Relaxed crystal structures

NaCrSnO4 (Pm), relaxed in r2SCAN:
{"group": "Pm", "cell": {"a": 5.255, "b": 3.08, "c": 5.845, "beta": 106.88}, "sites": [["Na", "1a", 0, 0, 0], ["Cr", "1a", 0.1638, 0, 0.5192], ["Sn", "1b", 0.6523, 0.5, 0.4843], ["O", "1a", 0.5551, 0, 0.6828], ["O", "1a", 0.7831, 0, 0.3109], ["O", "1b", 0.0509, 0.5, 0.6928], ["O", "1b", 0.2479, 0.5, 0.3243]]}

Na3CrO4 (I-42m), relaxed in r2SCAN:
{"group": "I-42m", "cell": {"a": 5.057, "c": 9.1}, "sites": [["Cr", "2a", 0, 0, 0], ["Na", "2b", 0, 0, 0.5], ["Na", "4d", 0, 0.5, 0.25], ["O", "8i", 0.1993, 0.1993, 0.1026]]}

Na3(O2)2 (P-4m2), relaxed in r2SCAN:
{"group": "P-4m2", "cell": {"a": 3.321, "c": 8.154}, "sites": [["Na", "1a", 0, 0, 0], ["Na", "2g", 0, 0.5, 0.6508], ["O", "2g", 0, 0.5, 0.1873], ["O", "2g", 0, 0.5, 0.3605]]}

Na5(O2)3 (I-4m2), relaxed in r2SCAN:
{"group": "I-4m2", "cell": {"a": 3.295, "c": 25.779}, "sites": [["Na", "2a", 0, 0, 0], ["Na", "4f", 0, 0.5, 0.0918], ["Na", "4e", 0, 0, 0.2978], ["O", "4e", 0, 0, 0.1507], ["O", "4e", 0, 0, 0.2056], ["O", "4e", 0, 0, 0.4707]]}

Na4Cr3O6 (R-3m), relaxed in r2SCAN:
{"group": "R-3m", "cell": {"a": 2.988, "c": 57.239}, "sites": [["Cr", "3a", 0, 0, 0], ["Cr", "6c", 0, 0, 0.2411], ["Na", "6c", 0, 0, 0.3794], ["Na", "6c", 0, 0, 0.1386], ["O", "6c", 0, 0, 0.315], ["O", "6c", 0, 0, 0.0739], ["O", "6c", 0, 0, 0.4439]]}

Na2CrO2 (P21/m), relaxed in r2SCAN:
{"group": "P2_1/m", "cell": {"a": 6.346, "b": 3.013, "c": 14.246, "beta": 92.14}, "sites": [["Cr", "2e", 0.1195, 0.25, 0.0765], ["Cr", "2e", 0.3554, 0.75, 0.2247], ["Na", "2e", 0.6171, 0.25, 0.0755], ["Na", "2e", 0.8488, 0.75, 0.2227], ["Na", "2e", 0.1286, 0.25, 0.3898], ["Na", "2e", 0.6068, 0.25, 0.396], ["O", "2e", 0.9071, 0.75, 0.0648], ["O", "2e", 0.3296, 0.75, 0.0829], ["O", "2e", 0.1361, 0.25, 0.2209], ["O", "2e", 0.5626, 0.25, 0.237]]}

Na2CrO4 (P-3m1), relaxed in r2SCAN:
{"group": "P-3m1", "cell": {"a": 5.673, "c": 6.845}, "sites": [["Na", "1a", 0, 0, 0], ["Na", "1b", 0, 0, 0.5], ["Na", "2d", "1/3", "2/3", 0.852], ["Cr", "2d", "1/3", "2/3", 0.2963], ["O", "2d", "1/3", "2/3", 0.5323], ["O", "6i", 0.1771, 0.8229, 0.2099]]}
